Relaxed structures: Sr(001) on V2C(110) (ζ-Fe2N structure)

The metal film is strained to fit the substrate, and the learned potential PET-MAD placed it. DFT then relaxed the substrate's upper half and the film's two nearest planes, with the rest of the film rigid.

The interface (36 C, 24 Sr and 72 V atoms), relaxed in r2SCAN+rVV10:
132
Lattice="-7.2856 4.994 0 -7.2856 -9.988 0 0 0 32.037" pbc="T T F"
V -14.273 -4.635 5.5
V -6.988 -4.635 5.5
V -10.632 -2.856 5.5
V -3.346 -2.856 5.5
V -6.988 0.359 5.5
V -3.346 2.138 5.5
C -6.268 -6.311 5.989
C -9.911 -6.175 5.989
C -6.268 -1.317 5.989
C -9.911 -1.181 5.989
C -2.626 -1.181 5.989
C -6.268 3.677 5.989
V -8.106 -7.029 6.362
V -11.749 -5.457 6.363
V -4.463 -5.456 6.363
V -8.106 -2.035 6.362
V -4.463 -0.462 6.363
V -8.106 2.959 6.362
C -7.427 -8.739 7.144
V -9.254 -4.608 7.074
C -11.069 -3.746 7.144
C -7.427 -3.745 7.144
C -3.784 -3.746 7.144
V -12.897 -2.884 7.074
V -5.611 -2.884 7.074
V -9.254 0.386 7.074
V -1.968 0.386 7.074
C -7.427 1.249 7.144
C -3.784 1.248 7.144
V -5.611 2.11 7.074
V -10.301 -7.07 7.968
V -13.944 -5.416 7.967
V -6.658 -5.416 7.967
V -10.301 -2.076 7.968
V -3.015 -2.076 7.968
V -6.658 -0.422 7.967
V -7.798 -7.873 8.883
V -11.441 -4.612 8.883
V -4.155 -4.612 8.883
V -7.798 -2.879 8.883
V -4.155 0.382 8.883
V -7.798 2.115 8.883
V -5.213 -7.112 9.702
V -8.856 -5.373 9.702
V -5.213 -2.118 9.702
V -8.856 -0.379 9.702
V -1.571 -0.379 9.702
V -5.213 2.876 9.702
C -10.691 -6.242 9.756
C -7.049 -6.242 9.756
C -10.691 -1.248 9.756
C -7.049 -1.248 9.756
C -3.406 -1.248 9.756
C -7.048 3.746 9.756
C -8.188 -8.749 10.652
V -10.017 -7.869 10.694
V -13.657 -4.617 10.694
V -6.373 -4.617 10.697
C -8.187 -3.754 10.656
C -11.83 -3.736 10.651
C -4.549 -3.729 10.659
V -10.014 -2.872 10.694
V -2.732 -2.868 10.702
V -6.376 0.375 10.701
C -8.192 1.237 10.659
C -4.547 1.257 10.657
V -7.429 -7.115 11.526
V -11.072 -5.369 11.524
V -7.436 -2.115 11.536
V -11.073 -0.37 11.521
V -3.794 -0.378 11.537
V -7.433 2.874 11.526
V -8.625 -4.582 12.432
V -12.266 -2.891 12.419
V -4.991 -2.898 12.439
V -8.631 0.424 12.443
V -1.35 0.406 12.421
V -4.99 2.089 12.432
C -11.483 -6.248 13.249
C -11.48 -1.235 13.248
V -9.649 -7.129 13.323
C -7.838 -6.24 13.255
V -13.295 -5.35 13.318
V -6.01 -5.355 13.324
V -9.653 -2.13 13.328
V -2.379 -2.114 13.338
C -7.848 -1.234 13.273
C -4.208 -1.245 13.283
V -6.02 -0.361 13.347
C -7.842 3.751 13.25
V -7.171 -7.881 14.181
V -10.819 -4.615 14.186
V -3.558 -4.57 14.167
V -7.19 -2.891 14.188
V -3.551 0.406 14.206
V -7.204 2.103 14.183
C -9.004 -8.716 14.346
C -12.637 -3.761 14.343
C -5.387 -3.773 14.383
C -9.015 -3.716 14.38
C -5.384 1.234 14.373
C -9.033 1.294 14.389
V -8.298 -5.388 14.92
V -11.878 -2.115 14.912
V -4.734 -2.081 14.95
V -8.37 -0.399 14.938
V -1.007 -0.39 14.915
V -4.69 2.916 14.918
Sr -9.38 -7.74 16.812
Sr -13.025 -4.666 16.828
Sr -5.642 -4.883 16.888
Sr -2.199 -2.631 16.884
Sr -5.846 0.387 16.915
Sr -9.258 -2.871 16.963
Sr -5.75 -2.444 20.201
Sr -8.259 -5.743 20.317
Sr -9.384 0.002 20.276
Sr -6.868 3.286 20.306
Sr -11.9 -3.17 20.426
Sr -3.22 0.711 20.401
Sr -7.567 -8.711 23.407
Sr -11.21 -6.214 23.407
Sr -5.138 -5.382 23.407
Sr -8.781 -2.885 23.407
Sr -2.71 -2.053 23.407
Sr -6.353 0.444 23.407
Sr -8.174 -5.798 26.44
Sr -11.817 -3.301 26.44
Sr -5.746 -2.469 26.44
Sr -9.388 0.028 26.44
Sr -3.317 0.86 26.44
Sr -6.96 3.357 26.44

The strained film alone (24 Sr atoms), relaxed in r2SCAN+rVV10:
24
Lattice="-7.2856 4.994 0 -7.2856 -9.988 0 0 0 32.037" pbc="T T F"
Sr -9.379 -7.509 16.871
Sr -12.993 -4.955 16.874
Sr -5.29 -5.495 17.327
Sr -8.943 -3.032 17.318
Sr -2.544 -1.932 17.331
Sr -6.18 0.586 17.317
Sr -5.758 -2.472 20.285
Sr -9.378 0.03 20.284
Sr -8.162 -5.817 20.421
Sr -11.789 -3.304 20.433
Sr -3.34 0.862 20.429
Sr -6.973 3.376 20.424
Sr -7.567 -8.711 23.407
Sr -11.21 -6.214 23.407
Sr -5.138 -5.382 23.407
Sr -8.781 -2.885 23.407
Sr -2.71 -2.053 23.407
Sr -6.353 0.444 23.407
Sr -8.174 -5.798 26.44
Sr -11.817 -3.301 26.44
Sr -5.746 -2.469 26.44
Sr -9.388 0.028 26.44
Sr -3.317 0.86 26.44
Sr -6.96 3.357 26.44

The substrate's slab alone (36 C and 72 V atoms), relaxed in r2SCAN+rVV10:
108
Lattice="-7.2856 4.994 0 -7.2856 -9.988 0 0 0 32.037" pbc="T T F"
V -14.273 -4.635 5.5
V -6.988 -4.635 5.5
V -10.632 -2.856 5.5
V -3.346 -2.856 5.5
V -6.988 0.359 5.5
V -3.346 2.138 5.5
C -6.268 -6.311 5.989
C -9.911 -6.175 5.989
C -6.268 -1.317 5.989
C -9.911 -1.181 5.989
C -2.626 -1.181 5.989
C -6.268 3.677 5.989
V -8.106 -7.029 6.362
V -11.749 -5.457 6.363
V -4.463 -5.456 6.363
V -8.106 -2.035 6.362
V -4.463 -0.462 6.363
V -8.106 2.959 6.362
C -7.427 -8.739 7.144
V -9.254 -4.608 7.074
C -11.069 -3.746 7.144
C -7.427 -3.745 7.144
C -3.784 -3.746 7.144
V -12.897 -2.884 7.074
V -5.611 -2.884 7.074
V -9.254 0.386 7.074
V -1.968 0.386 7.074
C -7.427 1.249 7.144
C -3.784 1.248 7.144
V -5.611 2.11 7.074
V -10.301 -7.07 7.968
V -13.944 -5.416 7.967
V -6.658 -5.416 7.967
V -10.301 -2.076 7.968
V -3.015 -2.076 7.968
V -6.658 -0.422 7.967
V -7.798 -7.873 8.883
V -11.441 -4.612 8.883
V -4.155 -4.612 8.883
V -7.798 -2.879 8.883
V -4.155 0.382 8.883
V -7.798 2.115 8.883
V -5.213 -7.112 9.702
V -8.856 -5.373 9.702
V -5.213 -2.118 9.702
V -8.856 -0.379 9.702
V -1.571 -0.379 9.702
V -5.213 2.876 9.702
C -10.691 -6.242 9.756
C -7.049 -6.242 9.756
C -10.691 -1.248 9.756
C -7.049 -1.248 9.756
C -3.406 -1.248 9.756
C -7.048 3.746 9.756
C -8.194 -8.751 10.649
C -8.194 -3.757 10.649
C -11.836 -3.735 10.649
C -4.551 -3.735 10.649
C -8.194 1.237 10.649
C -4.551 1.259 10.649
V -10.016 -7.867 10.708
V -13.659 -4.618 10.709
V -6.374 -4.618 10.709
V -10.016 -2.873 10.708
V -2.731 -2.873 10.708
V -6.373 0.376 10.709
V -7.437 -7.114 11.519
V -11.079 -5.371 11.519
V -7.437 -2.12 11.519
V -11.079 -0.377 11.519
V -3.793 -0.377 11.519
V -7.437 2.874 11.519
V -8.578 -4.577 12.439
V -12.219 -2.915 12.439
V -4.933 -2.915 12.439
V -8.578 0.417 12.439
V -1.292 0.417 12.439
V -4.933 2.079 12.439
V -9.626 -7.105 13.333
C -11.451 -6.239 13.259
C -7.809 -6.246 13.259
V -13.268 -5.382 13.33
V -5.983 -5.382 13.33
V -9.626 -2.111 13.333
V -2.34 -2.111 13.333
C -7.809 -1.252 13.259
C -11.451 -1.245 13.259
C -4.166 -1.245 13.259
V -5.983 -0.388 13.33
C -7.809 3.742 13.259
V -7.123 -7.956 14.037
V -10.766 -4.532 14.04
V -3.48 -4.532 14.04
V -7.123 -2.962 14.037
V -3.48 0.462 14.04
V -7.123 2.032 14.037
C -8.961 -8.673 14.416
C -12.604 -3.815 14.416
C -5.318 -3.815 14.416
C -8.961 -3.679 14.416
C -5.318 1.179 14.416
C -8.961 1.315 14.416
V -8.24 -5.354 14.904
V -11.883 -2.14 14.903
V -4.597 -2.14 14.903
V -8.24 -0.36 14.904
V -0.954 -0.36 14.904
V -4.597 2.854 14.903

The strained film alone (24 Sr atoms), relaxed in r2SCAN+rVV10:
24
Lattice="-7.2856 4.994 0 -7.2856 -9.988 0 0 0 32.037" pbc="T T F"
Sr -5.893 -7.134 17.177
Sr -9.536 -4.637 17.177
Sr -3.464 -3.805 17.177
Sr -7.107 -1.308 17.177
Sr -1.036 -0.475 17.177
Sr -4.679 2.022 17.177
Sr -8.923 -7.551 20.189
Sr -12.565 -5.054 20.189
Sr -6.494 -4.222 20.189
Sr -10.137 -1.725 20.189
Sr -4.065 -0.892 20.189
Sr -7.708 1.605 20.189
Sr -5.897 -7.136 23.261
Sr -9.539 -4.639 23.261
Sr -3.468 -3.807 23.261
Sr -7.111 -1.31 23.261
Sr -1.04 -0.477 23.261
Sr -4.682 2.02 23.261
Sr -8.932 -7.552 26.294
Sr -12.575 -5.055 26.294
Sr -6.504 -4.223 26.294
Sr -10.147 -1.726 26.294
Sr -4.075 -0.893 26.294
Sr -7.718 1.604 26.294
